Relaxed surfaces of Zr7Mg2O16 (P-1)

Miller indices refer to the conventional cell with roughly a = 8.1 Å, b = 8.0 Å, c = 9.5 Å, alpha = 89.2°, beta = 105.5°, gamma = 98.6°. A slab's termination, or an adsorbate's site, needn't be the most stable one. Unless it was free, the lattice is the bulk crystal's, which may come from another functional.

A (1-10) slab (8 Mg, 64 O and 28 Zr atoms), relaxed in r2SCAN:
100
Lattice="9.5016 0 0 2.0356 10.28 0 0 0 25.9516" pbc="T T F"
O 9.925 8.398 7.205
O 5.394 3.233 7.467
O 2.783 5.625 7.681
O 3.586 9.212 7.676
O 1.907 2.404 7.822
O 8.815 4.216 7.976
O 6.043 6.88 8.05
O 7.144 9.58 8.005
O 8.17 1.179 8.094
Zr 2.078 7.719 8.134
Zr 9.16 9.759 8.436
Mg 0.83 0.729 8.51
Zr 3.949 2.16 8.46
Zr 7.158 2.957 8.505
Zr 1.339 4.271 8.456
Mg 7.942 6.033 8.595
Zr 5.374 8.767 8.577
Zr 4.641 5.514 8.789
O 10.215 6.319 9.148
O 3.059 0.534 9.436
O 6.574 4.733 9.355
O 3.472 3.745 9.511
O 3.788 7.295 9.451
O 10.928 9.046 9.461
O 5.695 1.778 9.564
O 0.947 4.023 10.409
O 0.691 1.039 10.507
O 7.958 6.64 10.524
O 8.677 9.768 10.504
O 7.74 2.952 10.668
O 5.642 8.612 10.687
O 4.825 5.458 10.84
Zr 10.054 6.08 11.187
Mg 10.876 9.562 11.349
Zr 2.564 0.325 11.443
Zr 6.778 4.858 11.473
Zr 7.552 8.42 11.504
Zr 6.309 1.463 11.568
Zr 9.534 2.567 11.624
Mg 3.434 4.038 11.595
O 2.482 6.018 11.713
Zr 4.136 7.235 11.663
O 3.295 9.117 11.829
O 4.697 0.316 12.096
O 5.462 3.325 12.056
O 9.705 7.937 12.144
O 2.194 2.297 12.208
O 8.156 0.904 12.29
O 8.866 4.801 12.269
O 6.139 6.722 12.435
O 7.541 8.52 13.517
O 2.778 0.161 13.683
O 9.45 2.665 13.743
O 3.488 4.058 13.662
O 3.975 7.304 13.807
O 6.182 1.637 13.896
O 6.946 4.646 13.856
O 10.384 6.124 14.123
O 11.198 9.224 14.238
Zr 2.11 2.395 14.327
Zr 9.543 8.007 14.289
Mg 8.21 0.924 14.357
Zr 5.335 3.499 14.384
Zr 6.127 6.822 14.448
Zr 4.866 0.104 14.479
Zr 9.079 4.637 14.508
Mg 2.803 5.68 14.603
Zr 3.626 9.162 14.765
O 8.855 9.784 15.112
O 3.904 2.01 15.284
O 8.038 6.63 15.265
O 1.451 3.923 15.445
O 5.003 5.474 15.447
O 5.722 8.601 15.428
O 1.195 0.939 15.542
O 8.172 1.217 16.441
O 5.948 3.184 16.388
O 8.585 4.427 16.515
O 2.751 6.196 16.49
O 9.892 7.947 16.501
O 5.07 0.229 16.597
O 3.464 8.923 16.803
Zr 9.039 9.728 17.162
Zr 4.486 2.005 17.446
Mg 1.313 4.233 17.442
Zr 8.305 6.475 17.374
Mg 5.737 9.209 17.357
Zr 0.804 0.691 17.496
Zr 7.695 2.802 17.492
Zr 4.519 5.483 17.515
Zr 2.1 7.522 17.817
O 3.474 3.783 17.858
O 6.536 5.661 17.947
O 7.636 8.362 17.902
O 2.829 0.745 17.975
O 9.737 2.558 18.129
O 10.093 6.029 18.276
O 10.896 9.617 18.271
O 6.25 1.728 18.484
O 3.754 6.844 18.747

A (1-10) slab (8 Mg, 64 O and 28 Zr atoms), relaxed in r2SCAN with the first 50 atoms held:
100
Lattice="9.5016 0 0 2.0356 10.28 0 0 0 28.0338" pbc="T T F"
O 8.132 1.399 11.495
O 8.82 4.486 11.585
O 2.753 5.983 11.641
O 5.723 3.22 11.685
O 9.911 7.943 11.669
O 3.215 8.983 11.657
O 4.946 0.127 11.757
Zr 8.981 9.853 12.314
Zr 0.689 0.79 12.375
Mg 1.461 4.302 12.379
Zr 7.616 3.134 12.505
Zr 4.683 5.262 12.486
Zr 8.457 6.483 12.609
Mg 5.531 8.979 12.578
Zr 4.295 1.881 12.696
Zr 2.147 7.548 12.703
O 2.649 0.706 12.789
O 6.763 5.405 12.803
O 3.381 3.746 12.927
O 7.723 8.357 13.117
O 9.784 2.664 13.208
O 4.336 7.194 13.265
O 10.898 9.835 13.335
O 10.246 5.901 13.391
O 6.302 1.306 13.496
O 7.591 3.299 14.537
O 5.683 8.985 14.642
O 5.031 5.05 14.699
O 4.109 1.941 14.826
O 2.091 7.692 14.769
O 8.206 6.528 14.917
O 1.01 0.859 15.107
O 1.742 3.899 15.245
O 9.166 9.48 15.231
Zr 9.597 2.724 15.338
Zr 4.279 7.338 15.331
Zr 7.471 8.402 15.425
Zr 6.277 1.472 15.529
Mg 10.397 5.906 15.456
Zr 11.246 9.624 15.547
Mg 2.93 0.304 15.655
Zr 3.702 3.815 15.658
Zr 6.947 5.032 15.72
O 8.17 1.385 16.349
O 8.946 4.478 16.277
O 5.073 0.12 16.449
O 3.212 5.902 16.377
O 6.018 6.943 16.365
O 3.674 8.902 16.393
O 5.761 3.206 16.539
O 7.53 8.239 8.522
O 3.59 3.819 8.614
O 2.892 0.237 8.729
O 9.524 2.724 8.702
O 4.082 7.317 8.887
O 6.036 1.635 8.987
O 7.071 4.543 9.007
O 10.244 6.117 9.038
O 11.102 9.179 9.084
Zr 2.107 2.378 9.281
Mg 8.403 0.935 9.54
Zr 5.353 3.455 9.548
Zr 9.085 4.515 9.545
Zr 6.132 6.991 9.472
Zr 9.349 7.959 9.488
Mg 2.898 5.607 9.618
Zr 3.598 9.157 9.626
Zr 4.777 0.175 9.725
O 8.827 9.798 10.264
O 0.99 0.951 10.371
O 1.588 3.896 10.418
O 3.819 1.986 10.468
O 5.022 5.438 10.451
O 7.937 6.726 10.538
O 5.66 8.598 10.548
O 10.268 6.287 17.486
O 7.992 8.159 17.495
O 2.803 0.709 17.616
O 0.573 2.619 17.566
O 10.906 9.448 17.583
O 3.402 3.654 17.662
O 7.101 5.087 17.77
Zr 9.116 4.431 18.309
Zr 2.829 5.728 18.408
Mg 3.528 9.278 18.415
Zr 4.808 0.09 18.489
Zr 8.54 1.15 18.486
Mg 5.49 3.67 18.493
Zr 6.58 6.927 18.546
Zr 9.797 7.894 18.561
Zr 2.285 2.227 18.753
O 4.827 5.706 18.95
O 6.821 0.062 19.027
O 7.856 2.97 19.047
O 5.685 8.768 18.995
O 2.345 7.568 19.146
O 4.369 1.881 19.331
O 1.499 4.368 19.305
O 0.801 0.786 19.42
O 8.398 6.647 19.512

A (211) slab (16 Mg, 128 O and 56 Zr atoms), relaxed in r2SCAN:
200
Lattice="12.3493 0 0 2.9627 16.5303 0 0 0 25.4728" pbc="T T F"
O 8.432 0.522 7.359
O 8.514 12.242 7.468
O 5.845 2.66 7.633
O 2.555 4.677 7.646
O 2.215 0.715 7.743
O 8.75 4.633 7.705
O 11.824 10.24 7.72
O 2.592 11.978 7.731
O 11.971 2.863 7.752
O 11.285 7.345 7.802
O 8.639 8.344 7.839
O 5.379 9.97 7.765
O 5.102 7.185 7.895
O 5.109 14.44 7.91
O 8.324 15.706 7.907
O 14.849 15.796 7.905
O 2.525 8.454 7.953
Zr 6.733 0.909 8.302
Zr 12.79 8.531 8.337
Mg 9.498 10.452 8.283
O 13.239 13.855 8.293
Zr 0.361 1.099 8.441
Mg 3.719 2.959 8.389
Zr 3.398 6.378 8.448
Zr 9.55 6.435 8.359
Zr 6.678 8.424 8.393
Mg 6.583 11.881 8.387
Zr 3.297 13.84 8.37
Zr 3.551 10.304 8.503
Zr 12.693 15.917 8.468
Zr 6.891 4.254 8.563
Zr 13.042 4.401 8.624
Zr 12.67 11.937 8.606
Zr 9.181 13.721 8.557
Zr 6.397 15.904 8.551
Mg 9.934 3.088 8.662
O 1.253 6.421 9.042
O 7.4 6.379 8.974
O 10.645 12.257 8.988
O 10.683 15.334 9.033
O 11.013 4.876 9.107
O 7.881 2.58 9.166
O 4.752 4.575 9.198
O 7.534 10.355 9.222
O 10.457 1.13 9.254
O 4.681 12.085 9.323
O 1.72 2.846 9.388
O 13.769 10.433 9.416
O 4.255 1.298 9.46
O 7.413 13.452 9.478
O 12.59 8.355 10.343
O 0.549 0.724 10.391
O 9.614 6.536 10.445
O 9.923 10.072 10.357
O 3.259 14.222 10.387
O 6.713 0.751 10.459
O 3.421 6.503 10.507
O 6.51 8.303 10.477
O 3.722 9.864 10.509
O 12.669 15.353 10.591
O 6.352 15.584 10.588
O 6.956 4.561 10.708
O 12.508 12.423 10.764
O 9.521 3.511 10.948
O 12.845 4.664 10.897
O 9.666 13.826 10.873
Zr 7.515 6.57 11.124
Zr 1.298 6.688 11.116
Mg 10.875 0.8 11.242
Zr 10.805 4.962 11.243
Zr 7.776 9.991 11.157
Zr 10.546 11.809 11.18
Zr 10.672 15.653 11.167
Zr 7.773 2.545 11.319
Zr 4.73 4.722 11.26
Mg 10.767 8.421 11.251
Zr 4.518 11.804 11.338
Zr 4.524 0.949 11.42
Zr 1.366 2.566 11.41
Mg 4.546 8.196 11.396
Zr 13.833 10.101 11.431
Zr 7.514 13.992 11.441
Zr 13.914 13.952 11.45
Mg 4.397 15.764 11.433
O 2.933 3.938 11.74
O 2.488 11.963 11.738
O 5.611 2.69 11.768
O 8.441 11.817 11.806
O 5.954 10.519 11.897
O 2.538 1.004 11.995
O 5.567 6.449 12.007
O 2.249 8.312 11.979
O 8.782 8.374 12.012
O 5.672 13.359 12.048
O 8.825 0.863 12.062
O 11.827 2.387 12.15
O 11.668 6.802 12.216
O 11.886 10.008 12.199
O 8.424 15.82 12.226
O 14.532 15.799 12.39
O 8.008 6.19 13.083
O 1.767 6.169 13.247
O 7.751 3.072 13.323
O 10.654 11.981 13.274
O 10.872 15.187 13.257
O 10.753 4.596 13.411
O 4.519 8.63 13.425
O 4.691 4.454 13.478
O 13.758 13.614 13.461
O 7.942 13.677 13.494
O 4.624 15.54 13.466
O 4.238 11.47 13.576
O 4.296 1.521 13.733
O 1.617 2.769 13.705
O 7.703 10.026 13.735
O 14.1 10.172 13.667
Mg 5.794 6.225 14.039
Zr 2.677 7.997 14.032
Zr 8.627 8.037 14.023
Zr 8.707 11.888 14.041
Zr 5.863 2.893 14.063
Zr 2.705 4.51 14.053
Zr 5.673 10.185 14.135
Mg 5.645 13.793 14.077
Zr 8.773 0.497 14.229
Zr 2.498 0.736 14.213
Zr 11.804 2.914 14.154
Mg 8.703 4.659 14.231
Mg 11.774 13.568 14.221
Zr 11.869 6.336 14.306
Zr 11.994 10.18 14.293
Zr 2.415 11.998 14.315
Zr 15.026 15.418 14.349
Zr 8.894 15.301 14.357
O 10.057 1.948 14.525
O 6.733 0.794 14.576
O 12.875 8.163 14.6
O 10.032 9.566 14.709
O 0.272 0.898 14.765
O 3.839 6.405 14.885
O 9.871 6.635 14.882
O 12.865 4.708 15.014
O 6.47 12.125 14.963
O 3.681 13.686 14.996
O 6.771 15.486 14.965
O 12.926 15.453 15.028
O 6.68 4.735 15.082
O 6.932 7.767 15.085
O 12.617 11.917 15.116
O 9.95 13.634 15.129
O 2.973 4.16 16.013
O 2.778 8.537 15.995
O 5.508 2.612 16.085
O 5.51 9.904 16.149
O 8.771 11.556 16.057
O 9.121 4.329 16.219
O 2.476 0.884 16.275
O 11.697 2.879 16.307
O 2.657 11.634 16.251
O 8.565 0.582 16.366
O 11.858 6.655 16.44
O 8.939 15.568 16.43
O 11.895 9.732 16.485
O 15.14 15.61 16.498
Zr 6.535 1.058 16.848
Mg 9.644 2.371 16.81
Zr 0.337 1.205 16.91
Zr 3.794 6.085 16.922
Zr 13.36 8.268 16.916
Zr 9.87 10.052 16.867
Zr 6.868 4.359 17.032
Zr 9.847 6.072 17.005
Zr 6.64 11.685 16.97
Zr 6.793 15.611 17.025
Mg 3.509 2.5 17.084
Zr 6.894 8.149 17.103
Mg 3.608 10.108 17.086
Zr 9.75 13.458 17.136
Zr 3.513 13.565 17.08
Zr 12.991 15.554 17.114
Zr 12.845 4.55 17.17
O 9.301 8.134 17.18
Mg 13.042 11.537 17.189
O 7.666 13.535 17.52
O 7.691 6.193 17.568
O 1.867 6.283 17.565
O 5.082 7.549 17.563
O 13.902 13.645 17.634
O 5.089 14.804 17.578
O 7.607 2.595 17.721
O 5.013 4.743 17.73
O 7.6 10.011 17.742
O 4.812 12.019 17.708
O 11.256 14.644 17.67
O 4.673 0.782 17.827
O 10.828 0.825 17.768
O 1.384 2.799 17.84
O 10.716 11.749 17.752
O 14.026 9.747 18.005
O 11.146 4.936 18.114

A (-113) slab (16 Mg, 128 O and 56 Zr atoms), relaxed in r2SCAN with the first 88 atoms held:
200
Lattice="10.4796 0 0 3.5248 18.9342 0 0 0 26.1384" pbc="T T F"
O 9.806 18.484 10.809
O 4.634 2.603 10.857
O 11.436 15.535 10.919
O 7.898 2.832 10.967
O 6.404 5.808 11.018
O 7.951 9.086 10.975
O 9.551 12.057 11.009
O 8.149 15.167 11.014
O 9.437 5.864 11.137
O 6.39 11.996 11.108
Zr 7.876 0.748 11.447
Zr 9.658 3.861 11.432
Zr 9.779 10.049 11.412
Zr 11.44 13.263 11.396
Mg 6.063 3.882 11.505
Zr 7.821 7.098 11.54
Mg 5.967 9.997 11.545
Mg 4.599 0.687 11.642
Zr 2.746 3.587 11.646
Zr 4.368 13.026 11.622
Zr 7.991 13.218 11.594
Zr 6.101 16.4 11.592
Zr 9.723 16.592 11.565
Mg 4.504 6.802 11.682
Zr 2.691 9.936 11.74
Zr 0.788 0.635 11.775
Zr 11.388 6.823 11.755
Zr 13.131 16.356 11.791
O 1.13 4.821 12.05
O 7.702 17.623 12.078
O 2.615 1.598 12.211
O 4.163 4.876 12.168
O 2.668 7.852 12.22
O 5.943 14.452 12.173
O 4.54 17.561 12.178
O 5.933 8.081 12.33
O 2.656 14.083 12.268
O 4.285 11.134 12.378
O 9.919 8.067 12.465
O 11.58 11.252 12.508
O 9.528 1.36 12.57
O 11.417 17.605 12.583
O 6.403 1.269 12.735
O 10.054 13.9 12.716
O 9.36 4.073 13.404
O 9.234 10.376 13.423
O 6.235 3.982 13.568
O 7.871 6.671 13.556
O 7.708 13.024 13.631
O 9.369 16.21 13.673
O 4.523 13.142 13.761
O 13.355 16.195 13.809
O 2.668 3.744 13.927
O 6.152 10.193 13.87
O 6.14 16.424 13.918
O 1.121 0.466 13.97
O 4.268 6.715 13.961
O 2.865 9.825 13.966
O 4.153 0.521 14.088
O 11.586 6.654 14.06
Zr 6.157 7.921 14.348
Zr 4.496 4.707 14.363
Zr 6.117 14.34 14.398
Zr 7.9 17.453 14.384
Zr 2.538 1.756 14.492
Mg 11.164 4.655 14.497
Zr 2.708 7.876 14.546
Zr 11.297 11.058 14.544
Zr 4.44 11.25 14.517
Mg 4.305 17.474 14.456
Mg 9.7 1.46 14.634
Zr 9.564 7.684 14.574
Mg 2.841 14.279 14.593
Zr 11.467 17.179 14.598
Zr 6.105 1.481 14.706
Zr 7.887 4.594 14.692
Zr 7.848 11.014 14.742
Zr 9.509 14.227 14.727
O 2.418 12.281 15.03
O 9.851 18.413 15.002
O 11.139 9.109 15.124
O 9.737 12.219 15.129
O 12.884 18.468 15.12
O 7.865 2.51 15.172
O 7.852 8.741 15.22
O 11.337 15.19 15.163
O 0.649 2.739 15.281
O 9.482 5.792 15.329
O 4.396 5.448 7.597
O 9.567 14.729 7.558
O 1.182 4.805 7.688
O 8.002 17.66 7.657
O 6.163 14.39 7.839
O 2.629 1.769 7.926
O 4.305 17.388 7.88
O 6.033 1.584 7.976
O 9.938 1.655 8.019
O 9.751 8.006 7.961
O 2.732 8.252 7.986
O 11.683 11.219 8.028
O 4.201 11.285 7.992
O 2.773 14.551 8.01
O 5.977 8.016 8.057
O 11.623 17.538 8.178
Zr 2.685 6.112 8.406
Zr 4.429 9.283 8.43
Mg 11.265 9.269 8.514
O 6.681 10.475 8.469
Zr 6.266 18.477 8.487
Zr 1.022 3.041 8.57
Zr 2.568 12.486 8.586
Zr 8.099 15.246 8.588
Zr 4.52 15.394 8.564
Mg 11.23 15.409 8.56
Zr 8.07 8.835 8.689
Zr 9.664 18.411 8.68
Zr 13.284 18.643 8.708
Zr 7.884 2.748 8.798
Zr 6.186 12.362 8.816
Zr 4.402 2.46 8.859
Zr 5.832 6.071 8.905
Mg 9.832 6.153 8.905
Mg 9.86 12.14 8.859
O 6.282 3.971 8.965
O 9.429 4.074 9.106
O 9.444 10.237 9.241
O 8.012 13.151 9.229
O 7.876 6.883 9.321
O 7.937 0.848 9.395
O 11.243 13.46 9.412
O 9.529 16.488 9.446
O 6.347 16.624 9.524
O 4.215 0.459 9.568
O 2.786 3.92 9.551
O 4.598 13.362 9.596
O 1.297 0.191 9.802
O 11.646 6.583 9.787
O 4.149 6.668 9.803
O 4.299 9.518 10.383
O 4.09 15.698 10.519
O 11.532 9.333 10.624
O 2.638 11.981 10.586
O 0.654 2.644 10.679
O 13.019 18.324 10.724
O 6.269 5.952 15.414
O 4.629 2.698 15.46
O 7.756 14.943 15.515
O 4.718 8.578 15.619
O 6.17 12.296 15.552
O 4.509 14.758 15.755
O 3.987 5.151 16.337
O 4.659 17.608 16.335
O 7.642 17.693 16.351
O 4.21 10.914 16.542
O 2.497 1.422 16.587
O 1.069 4.883 16.57
O 2.461 7.652 16.614
O 7.826 4.494 16.743
O 9.758 7.788 16.692
O 8.044 10.816 16.726
O 11.412 17.394 16.818
O 11.276 11.125 16.909
O 9.844 14.039 16.898
O 6.334 1.268 17.032
O 9.481 1.371 17.173
Mg 9.456 18.124 17.234
Zr 13.456 18.206 17.233
Zr 7.879 2.594 17.341
Zr 0.881 2.882 17.28
Zr 2.623 11.914 17.322
Mg 9.428 12.136 17.279
Zr 6.004 5.633 17.43
Zr 11.217 15.441 17.449
Zr 9.624 5.865 17.458
Zr 4.261 2.301 17.568
Zr 4.288 8.882 17.574
Mg 8.058 8.867 17.578
Zr 11.188 9.031 17.55
Zr 6.24 11.79 17.553
Mg 8.023 15.007 17.624
Zr 2.543 5.799 17.652
O 12.607 13.801 17.67
Zr 4.379 14.993 17.709
Zr 6.123 18.164 17.732
O 7.665 6.738 17.961
O 5.825 3.687 18.119
O 6.036 9.725 18.128
O 4.607 12.991 18.147
O 7.605 13.057 18.11
O 13.311 16.26 18.082
O 2.654 3.573 18.212
O 9.73 3.758 18.163
O 6.076 16.024 18.153
O 9.537 16.27 18.178
O 4.503 6.889 18.258
O 2.645 9.886 18.3
O 4.101 0.537 18.451
O 11.285 6.616 18.482
O 4.413 18.828 18.541
O 9.721 9.547 18.58

A (12-2) slab (16 Mg, 128 O and 56 Zr atoms), relaxed in r2SCAN:
200
Lattice="12.5124 0 0 -2.4767 16.2291 0 0 0 28.0574" pbc="T T F"
O 5.806 11.648 8.498
O 1.591 5.751 8.579
O 11.128 4.373 8.815
O 8.223 6.507 8.925
O 5.093 8.085 8.945
O -0.428 15.221 8.941
O 1.626 2.668 9.038
O 7.878 2.753 8.968
O 4.697 4.552 8.989
O 11.216 8.252 8.969
O -0.99 11.538 8.951
O 8.509 9.926 9.12
O 2.026 13.585 9.121
O 5.303 15.258 9.108
O 1.931 9.848 9.23
O 8.191 13.47 9.196
Zr 2.692 4.345 9.476
Zr -0.194 6.116 9.469
Zr 6.289 10.011 9.524
Zr 9.263 8.127 9.634
Zr -0.004 9.893 9.639
Mg 9.433 11.885 9.6
Zr 6.314 13.239 9.637
Zr -0.054 13.329 9.697
Zr 5.93 3.108 9.846
Zr 9.136 4.443 9.771
Zr 6.242 6.651 9.778
Mg 3.355 8.641 9.769
Zr 2.248 0.708 9.882
O 0.132 0.792 9.858
Zr 8.518 0.924 9.857
Zr -0.352 2.815 9.9
Zr 3.326 14.97 9.856
Mg 9.37 15.135 9.94
Mg 2.85 11.724 9.993
O 6.46 1.001 10.23
O 10.091 2.503 10.248
O 7.045 4.737 10.278
O -1.996 13.512 10.345
O 3.852 2.407 10.369
O 4.198 13.253 10.488
O 1.567 15.85 10.536
O 7.537 15.877 10.507
O 10.333 6.094 10.555
O 4.438 10.125 10.615
O 0.507 4.562 10.672
O 0.614 7.474 10.671
O 7.093 8.245 10.657
O 0.906 11.73 10.712
O 6.89 11.411 10.8
O 3.073 4.744 11.419
O -0.55 9.662 11.55
O 5.468 6.233 11.638
O 9.536 8.308 11.635
O 6.38 13.681 11.748
O 8.945 4.277 11.819
O 3.004 8.086 11.762
O 9.452 11.659 11.783
O 2.108 0.534 11.911
O 8.541 1.271 11.936
O 6.016 2.994 11.947
O 12.088 2.552 12.011
O -0.033 13.817 11.954
O 3.617 15.369 11.993
O 9.621 15.269 12.066
O 3.092 11.803 12.16
Zr 3.705 2.897 12.419
Mg 6.916 4.829 12.431
Zr 10.405 13.417 12.437
Zr 6.592 1.05 12.512
Zr 10.105 2.729 12.534
Zr 0.827 8.155 12.517
Zr 7.516 15.299 12.46
Zr 1.232 15.5 12.548
Zr 3.719 6.299 12.631
Zr 9.957 6.382 12.585
Zr 3.843 9.941 12.588
Mg 0.313 0.814 12.691
Mg 0.602 4.352 12.732
Mg 7.123 8.253 12.718
Zr 10.202 9.911 12.712
Zr 7.403 11.839 12.739
Zr 1.106 12.056 12.734
Zr 4.336 13.423 12.663
O 7.992 6.465 13.03
O 1.734 9.94 13.13
O 8.056 9.974 13.128
O 11.105 4.755 13.225
O 1.539 6.228 13.154
O 5.394 11.636 13.205
O 2.191 13.772 13.198
O 4.57 1.125 13.267
O -1.073 7.814 13.314
O 5.158 8.481 13.314
O 2.019 2.851 13.439
O -0.968 11.567 13.361
O 10.728 0.758 13.547
O 8.376 13.545 13.464
O 4.359 4.393 13.606
O 5.791 15.198 13.659
O 9.46 2.972 14.399
O 7.001 1.183 14.51
O -1.62 13.777 14.452
O 6.876 4.625 14.593
O 0.721 15.319 14.619
O 3.708 6.603 14.697
O 10.094 9.689 14.743
O 3.813 10.356 14.744
O 0.646 0.815 14.79
O 4.147 13.415 14.832
O 0.548 4.398 14.859
O 9.858 6.534 14.852
O 1.005 8.229 14.927
O 7.196 8.196 14.929
O 1.2 11.942 14.903
O 7.26 11.705 15.028
Zr 1.633 6.114 15.323
Zr 7.849 6.331 15.318
Zr 5.05 8.259 15.346
Mg 8.129 9.917 15.339
Mg 2.137 13.818 15.325
Mg 4.903 1.127 15.366
Zr 10.915 4.747 15.394
Zr -0.979 11.871 15.426
Zr 11.137 0.891 15.545
Zr 1.508 2.67 15.51
Zr -1.104 8.229 15.47
Zr 1.912 10.015 15.54
Zr 5.295 11.788 15.472
Zr 5.147 15.441 15.523
Zr 7.735 2.871 15.597
Zr 4.847 4.753 15.621
Mg 8.336 13.341 15.626
Zr -0.966 15.273 15.638
O -0.353 6.367 15.897
O 5.631 2.901 15.991
O 3.164 15.618 16.046
O 9.188 0.67 16.121
O 3.108 1.407 16.146
O 11.635 2.801 16.064
O 2.772 4.353 16.104
O 9.236 15.176 16.111
O 6.306 13.893 16.238
O 8.872 4.489 16.31
O 5.8 6.511 16.274
O -0.265 10.084 16.296
O 5.716 9.862 16.422
O 9.783 11.937 16.42
O 3.289 8.508 16.508
O -0.334 13.426 16.639
O 1.834 6.44 17.346
O 8.362 6.759 17.257
O 10.814 8.045 17.442
O 8.159 9.925 17.4
O 2.125 10.696 17.387
O 2.233 13.608 17.386
O 1.172 2.32 17.522
O 4.918 12.076 17.502
O 7.714 2.293 17.55
O 11.054 4.917 17.569
O 4.735 4.658 17.712
O -1.112 15.763 17.688
O 11.269 0.94 17.827
O 8.206 13.433 17.779
O 5.16 15.667 17.809
Mg 5.882 3.035 18.117
Mg -0.11 6.446 18.064
Zr 9.211 1.017 18.201
O 5.084 1.149 18.199
Zr 2.968 1.233 18.175
Zr 11.925 3.2 18.201
Zr 9.322 15.062 18.211
Zr 3.091 15.355 18.157
Mg -0.616 9.529 18.289
Zr 9.009 11.519 18.28
Zr 6.116 13.727 18.286
Zr 2.793 4.841 18.36
Zr 8.938 4.931 18.42
Zr 2.743 8.277 18.419
Zr 5.988 10.043 18.423
Mg 5.818 6.285 18.458
Zr 8.963 8.159 18.533
Zr 2.934 12.054 18.589
Zr 0.048 13.824 18.582
O 0.808 8.321 18.827
O 9.949 2.912 18.95
O 0.713 4.585 18.936
O 7.06 4.7 18.861
O 6.742 8.244 18.938
O 1.114 15.502 19.019
O 3.167 2.949 19.116
O 3.729 6.632 19.106
O 4.036 9.918 19.088
O 10.158 10.085 19.113
O 7.029 11.663 19.133
O -1.958 13.618 19.068
O 7.373 15.417 19.089
O 4.123 13.797 19.242
O 1.149 12.419 19.479
O 9.446 6.522 19.56
